Relaxed structures: GaAs0.0625Sb0.9375/Al0.625Ga0.375As0.4375Sb0.5625 on In0.75Al0.25As(001)

Each layer is strained to the substrate's lattice, and an alloy is one quasirandom cell.

Bulk GaAs0.0625Sb0.9375, strained in its (001) plane (GaAs0.0625Sb0.9375), relaxed in r2SCAN+rVV10:
{"group": "Pmm2", "cell": {"a": 8.458, "b": 8.458, "c": 12.338}, "sites": [["As", "1a", 0, 0, 0.1875], ["Ga", "2e", 0.2389, 0, 0.0692], ["Ga", "2e", 0.25, 0, 0.5624], ["Ga", "2f", 0.2481, 0.5, 0.5605], ["Ga", "2f", 0.2497, 0.5, 0.0623], ["Ga", "2g", 0, 0.2389, 0.3058], ["Ga", "2g", 0, 0.25, 0.8127], ["Ga", "2h", 0.5, 0.2482, 0.8145], ["Ga", "2h", 0.5, 0.2497, 0.3128], ["Sb", "1a", 0, 0, 0.6875], ["Sb", "1b", 0, 0.5, 0.1873], ["Sb", "1b", 0, 0.5, 0.6875], ["Sb", "1c", 0.5, 0, 0.1877], ["Sb", "1c", 0.5, 0, 0.6875], ["Sb", "1d", 0.5, 0.5, 0.1875], ["Sb", "1d", 0.5, 0.5, 0.6874], ["Sb", "4i", 0.2477, 0.248, 0.4354], ["Sb", "4i", 0.2481, 0.2478, 0.9396]]}

A superlattice of the two layers (17 Al, 12 As, 31 Ga and 36 Sb atoms), relaxed in r2SCAN:
96
Lattice="8.4584 0 0 0 8.4584 0 0 0 36.1465" pbc="T T T"
Ga 4.185 4.32 0.727
Ga 0.031 4.235 0.794
Ga 4.11 8.378 0.804
Ga 0.123 8.444 0.873
Sb 2.127 4.245 2.336
Sb 6.322 4.248 2.268
As 2.133 8.436 2.322
Sb 6.33 8.44 2.274
Ga 2.136 2.013 3.759
Ga 6.316 2.113 3.802
Ga 6.343 6.346 3.842
Ga 2.115 6.441 3.797
Sb 0.006 2.096 5.321
Sb 4.217 2.096 5.366
Sb 0.009 6.361 5.368
Sb 4.219 6.361 5.372
Ga 4.232 0.001 6.933
Ga 8.453 0.012 6.917
Ga 0.013 4.217 6.89
Ga 4.215 4.228 6.908
Sb 2.11 0.003 8.47
Sb 6.347 0.003 8.469
Sb 2.11 4.226 8.469
Sb 6.347 4.226 8.465
Ga 2.114 2.115 10.022
Ga 6.345 2.1 10.031
Ga 2.112 6.343 10.019
Ga 6.345 6.359 10.028
Sb 0.007 2.096 11.579
Sb 4.223 2.095 11.577
Sb 0.007 6.362 11.58
Sb 4.222 6.362 11.582
Ga 4.246 4.224 13.094
Ga 8.445 4.228 13.091
Ga 0.08 0.001 13.176
Ga 4.151 0.005 13.181
As 2.112 0.003 14.604
Sb 2.115 4.223 14.6
Sb 6.35 0.006 14.673
Sb 6.348 4.224 14.672
Ga 2.118 6.438 16.037
Ga 2.106 2.017 16.059
Ga 6.36 2.111 16.241
Ga 6.346 6.348 16.219
Sb 0.071 2.098 17.732
Sb 4.167 2.1 17.684
Sb 0.07 6.359 17.678
Sb 4.166 6.356 17.677
Ga 4.129 8.455 19.239
Al 4.1 4.23 19.252
Al 0.144 4.255 19.277
Al 0.133 8.43 19.299
As 2.137 4.252 20.75
Sb 6.336 4.254 20.713
As 2.152 8.436 20.735
Sb 6.325 8.43 20.696
Al 2.135 2.107 22.053
Al 2.204 6.352 22.143
Al 6.346 2.092 22.23
Al 6.229 6.364 22.32
Sb 0.064 2.078 23.703
Sb 4.186 2.103 23.712
Sb 0.038 6.367 23.703
As 4.167 6.369 23.676
Ga 4.202 4.348 25.111
Al 0.009 4.222 25.223
Ga 4.13 8.355 25.194
Ga 0.117 8.449 25.309
Sb 2.153 4.255 26.719
Sb 6.292 4.267 26.72
As 2.159 8.416 26.713
Sb 6.316 8.426 26.712
Ga 2.218 2.014 28.102
Ga 6.213 2.109 28.224
Al 2.133 6.441 28.212
Al 6.338 6.355 28.348
Sb 0.035 2.103 29.611
As 4.165 2.096 29.621
As 0.059 6.364 29.61
As 4.181 6.366 29.621
Ga 4.145 -0.001 30.989
Al 4.114 4.238 30.952
Al 0.126 4.354 31.052
Al 0.115 8.342 31.076
As 2.156 4.27 32.465
Sb 6.314 4.272 32.467
As 2.156 8.424 32.472
Sb 6.317 8.418 32.477
Al 2.123 2.118 33.759
Al 2.227 6.347 33.886
Al 6.346 2.107 33.974
Al 6.192 6.357 34.102
Sb 0.071 2.093 35.435
Sb 4.165 2.103 35.433
Sb 0.043 6.361 35.421
As 4.144 6.364 35.47
